Relaxed structures: Pnma SrCO3(001) on P63/mmc WSe2(0001)

2 cells of SrCO3(001) on 6 of WSe2(0001), with [100] along [1-100]; the film is strained by −3.1% and −3.4% in the plane and +2.8% along its normal. The learned potential PET-MAD placed the film on the substrate, for up to three pairs of terminations. DFT then relaxed up to 6 Å on each side of the interface, with the rest of the substrate held and the rest of the film rigid, and the same atoms of each slab alone.

The interface (20 C, 60 O, 48 Se, 20 Sr and 24 W atoms), relaxed in r2SCAN+rVV10:
172
Lattice="0 5.7146 0 -9.8979 0 0 0 0 60.48" pbc="T T F"
Se -8.242 0.946 7.237
Se -4.942 0.946 7.237
Se -1.643 0.946 7.237
Se -9.892 3.803 7.237
Se -6.592 3.803 7.237
Se -3.293 3.803 7.237
W -9.894 1.898 8.901
W -6.595 1.898 8.901
W -3.296 1.898 8.901
W -8.245 4.755 8.901
W -4.945 4.755 8.901
W -1.646 4.755 8.901
Se -8.245 0.945 10.561
Se -4.945 0.945 10.561
Se -1.646 0.945 10.561
Se -9.894 3.803 10.561
Se -6.595 3.803 10.561
Se -3.296 3.803 10.561
Se -6.599 1.905 13.877
Se -3.299 1.905 13.877
Se 0 1.905 13.877
Se -8.248 4.762 13.877
Se -4.949 4.762 13.877
Se -1.65 4.762 13.877
W -8.248 0.952 15.543
W -4.949 0.952 15.543
W -1.65 0.952 15.543
W -6.599 3.81 15.543
W -3.299 3.81 15.543
W 0 3.81 15.543
Se -6.599 1.905 17.21
Se -3.299 1.905 17.21
Se 0 1.905 17.21
Se -8.248 4.762 17.21
Se -4.949 4.762 17.21
Se -1.65 4.762 17.21
Se -8.248 0.952 20.419
Se -4.949 0.952 20.419
Se -1.65 0.952 20.419
Se -6.599 3.81 20.419
Se -3.299 3.81 20.419
Se 0 3.81 20.419
W -6.599 1.905 22.085
W -3.299 1.905 22.085
W 0 1.905 22.085
W -8.248 4.762 22.085
W -4.949 4.762 22.085
W -1.65 4.762 22.085
Se -8.248 0.952 23.751
Se -4.949 0.952 23.751
Se -1.65 0.952 23.751
Se -6.599 3.81 23.751
Se -3.299 3.81 23.751
Se 0 3.81 23.751
Se -6.61 1.911 27.037
Se -3.326 1.911 27.037
Se -0.019 1.907 27.011
Se -8.262 4.766 27.032
Se -4.968 4.774 27.037
Se -1.674 4.765 27.032
W -8.274 0.967 28.691
W -4.968 0.956 28.714
W -1.662 0.968 28.69
W -6.609 3.815 28.702
W -3.328 3.814 28.701
W -0.019 3.797 28.686
Se -8.28 4.774 30.341
Se -1.657 4.774 30.34
Se -6.627 1.906 30.373
Se -3.309 1.906 30.373
Se -0.02 1.904 30.366
Se -4.968 4.771 30.383
O -9.895 2.996 33.282
O -4.946 2.964 33.277
Sr -7.415 3.782 33.369
Sr -2.476 3.781 33.372
O -8.774 0.011 33.971
O -6.067 0.003 33.964
O -3.825 0.002 33.964
O -1.118 0.011 33.971
C -9.895 0.002 34.583
C -9.895 2.871 34.555
C -4.946 2.853 34.551
C -4.946 5.709 34.577
O -8.786 2.846 35.214
O -6.054 2.837 35.212
O -3.838 2.835 35.212
O -1.105 2.846 35.215
O -9.895 0.014 35.89
O -4.946 0.01 35.883
Sr -7.422 0.866 36.042
Sr -2.47 0.866 36.042
Sr -9.895 3.708 37.458
Sr -4.946 3.707 37.455
O -7.422 4.565 37.575
O -2.474 4.565 37.575
O -8.518 1.735 38.296
O -6.322 1.734 38.297
O -3.569 1.735 38.296
O -1.373 1.734 38.297
C -7.419 4.604 38.862
C -2.47 4.604 38.862
C -7.42 1.747 38.952
C -2.471 1.747 38.952
O -8.516 4.595 39.52
O -6.319 4.59 39.514
O -3.567 4.595 39.52
O -1.37 4.59 39.514
O -7.421 1.705 40.247
O -2.472 1.705 40.247
Sr -9.895 0.829 40.359
Sr -4.946 0.829 40.359
Sr -7.42 3.731 41.778
Sr -2.47 3.731 41.778
O -4.949 2.855 41.89
O 0.001 2.855 41.89
O -8.798 5.674 42.619
O -6.044 5.691 42.619
O -3.849 5.674 42.619
O -1.095 5.691 42.619
C -9.895 2.813 43.185
C -4.946 2.813 43.185
C -9.895 5.67 43.275
C -4.947 5.67 43.275
O -8.795 2.817 43.837
O -6.043 2.833 43.843
O -3.846 2.817 43.837
O -1.094 2.833 43.843
O -9.895 5.711 44.57
O -4.946 5.711 44.57
Sr -7.419 0.873 44.682
Sr -2.47 0.873 44.682
Sr -9.894 3.686 46.101
Sr -4.945 3.686 46.101
O -7.422 4.562 46.213
O -2.473 4.562 46.213
O -8.518 1.735 46.941
O -6.322 1.734 46.943
O -3.569 1.735 46.941
O -1.373 1.734 46.943
C -7.419 4.604 47.508
C -2.47 4.604 47.508
C -7.42 1.747 47.597
C -2.471 1.747 47.597
O -8.516 4.595 48.166
O -6.319 4.59 48.16
O -3.567 4.595 48.166
O -1.37 4.59 48.16
O -7.421 1.703 48.884
O -2.472 1.703 48.884
Sr -9.894 0.849 49.001
Sr -4.945 0.849 49.001
Sr -7.42 3.732 50.409
Sr -2.471 3.732 50.409
O -9.895 2.88 50.557
O -4.946 2.88 50.557
O -8.789 5.693 51.288
O -6.051 5.7 51.285
O -3.84 5.693 51.288
O -1.102 5.7 51.285
C -9.895 0.009 51.949
C -4.946 0.009 51.949
C -9.895 2.852 51.862
C -4.946 2.852 51.862
O -8.775 2.854 52.475
O -6.064 2.86 52.478
O -3.826 2.854 52.475
O -1.115 2.86 52.478
Sr -7.42 0.945 53.098
Sr -2.471 0.945 53.098
O -9.897 0.142 53.221
O -4.948 0.142 53.221

The strained slab of Pnma SrCO3(001) alone (20 C, 60 O and 20 Sr atoms), relaxed in r2SCAN+rVV10:
100
Lattice="0 5.7146 0 -9.8979 0 0 0 0 33.6" pbc="T T F"
O -9.896 2.978 6.819
O -4.947 2.978 6.819
Sr -7.421 3.789 6.927
Sr -2.472 3.789 6.927
O -8.775 5.702 7.562
O -6.067 5.703 7.561
O -3.826 5.703 7.562
O -1.118 5.703 7.561
C -9.896 2.859 8.092
C -4.947 2.859 8.092
C -9.896 5.702 8.175
C -4.946 5.702 8.175
O -8.787 2.837 8.754
O -6.055 2.838 8.755
O -3.838 2.837 8.754
O -1.106 2.838 8.755
O -9.896 0.018 9.48
O -4.947 0.018 9.48
Sr -7.421 0.869 9.618
Sr -2.472 0.869 9.618
Sr -9.895 3.699 11.022
Sr -4.946 3.699 11.023
O -7.423 4.558 11.145
O -2.474 4.558 11.145
O -8.518 1.73 11.866
O -6.322 1.729 11.868
O -3.569 1.73 11.866
O -1.373 1.729 11.868
C -7.42 4.599 12.432
C -2.471 4.599 12.432
C -7.421 1.742 12.522
C -2.472 1.742 12.522
O -8.516 4.589 13.091
O -6.32 4.584 13.085
O -3.567 4.589 13.091
O -1.371 4.584 13.085
O -7.421 1.7 13.817
O -2.472 1.7 13.817
Sr -9.895 0.824 13.93
Sr -4.946 0.824 13.93
Sr -7.42 3.725 15.348
Sr -2.471 3.725 15.348
O -4.949 2.849 15.461
O 0 2.849 15.461
O -8.798 5.669 16.19
O -6.045 5.685 16.189
O -3.849 5.669 16.19
O -1.096 5.685 16.189
C -9.896 2.808 16.755
C -4.947 2.808 16.755
C -9.896 5.665 16.845
C -4.947 5.665 16.845
O -8.796 2.812 17.408
O -6.043 2.827 17.414
O -3.847 2.812 17.408
O -1.094 2.827 17.414
O -9.895 5.706 18.14
O -4.946 5.706 18.14
Sr -7.42 0.868 18.252
Sr -2.471 0.868 18.252
Sr -9.895 3.681 19.671
Sr -4.946 3.681 19.671
O -7.422 4.557 19.783
O -2.473 4.557 19.783
O -8.518 1.73 20.512
O -6.322 1.729 20.513
O -3.569 1.73 20.512
O -1.373 1.729 20.513
C -7.42 4.599 21.078
C -2.471 4.599 21.078
C -7.421 1.742 21.168
C -2.472 1.742 21.168
O -8.516 4.589 21.736
O -6.32 4.584 21.73
O -3.567 4.589 21.736
O -1.371 4.584 21.73
O -7.422 1.698 22.455
O -2.473 1.698 22.455
Sr -9.895 0.844 22.571
Sr -4.946 0.844 22.571
Sr -7.42 3.727 23.98
Sr -2.471 3.727 23.98
O -9.895 2.875 24.128
O -4.946 2.875 24.128
O -8.789 5.687 24.859
O -6.051 5.695 24.856
O -3.841 5.687 24.859
O -1.102 5.695 24.856
C -9.895 2.846 25.432
C -4.946 2.846 25.432
C -9.896 0.003 25.52
C -4.947 0.003 25.52
O -8.775 2.848 26.046
O -3.826 2.848 26.046
O -6.064 2.854 26.048
O -1.115 2.854 26.048
Sr -7.42 0.939 26.668
Sr -2.471 0.939 26.668
O -4.948 0.136 26.791
O 0.001 0.136 26.791
